Relaxed structures from a DFT study of the gas-phase reaction Si(CH3)3(N(CH3)2) + SiH3OH → Si(CH3)3(OSiH3) + HN(CH3)2; second reactant: a molecular model of a lone silanol, in its smallest model, surface modeled: silica

They can include metastable forms and fragments. Learned potentials proposed many of the starting structures.

The reactants' complex (5 C, 19 H, 1 N, 1 O and 2 Si atoms, singlet), relaxed in ωB97X-D3(BJ):
28
pbc="F F F"
C 1.381 -1.553 0.444
H 1.845 -0.813 1.111
H 2.132 -1.866 -0.308
H 1.126 -2.437 1.053
N 0.173 -1.002 -0.165
C -0.518 -2.001 -0.978
H -0.817 -2.86 -0.353
H -1.434 -1.573 -1.411
H 0.113 -2.382 -1.804
Si 0.273 0.615 -0.857
C -1.467 1.239 -1.111
H -1.44 2.296 -1.42
H -2.005 0.681 -1.892
H -2.049 1.172 -0.178
C 1.184 1.712 0.348
H 2.255 1.464 0.413
H 1.108 2.759 0.011
H 0.757 1.66 1.361
C 1.188 0.579 -2.49
H 0.667 -0.049 -3.23
H 1.271 1.593 -2.914
H 2.21 0.184 -2.368
O -1.591 -0.852 1.966
H -0.958 -0.855 1.202
Si -1.394 0.296 3.111
H -2.317 -0.011 4.232
H 0.006 0.336 3.631
H -1.702 1.665 2.599
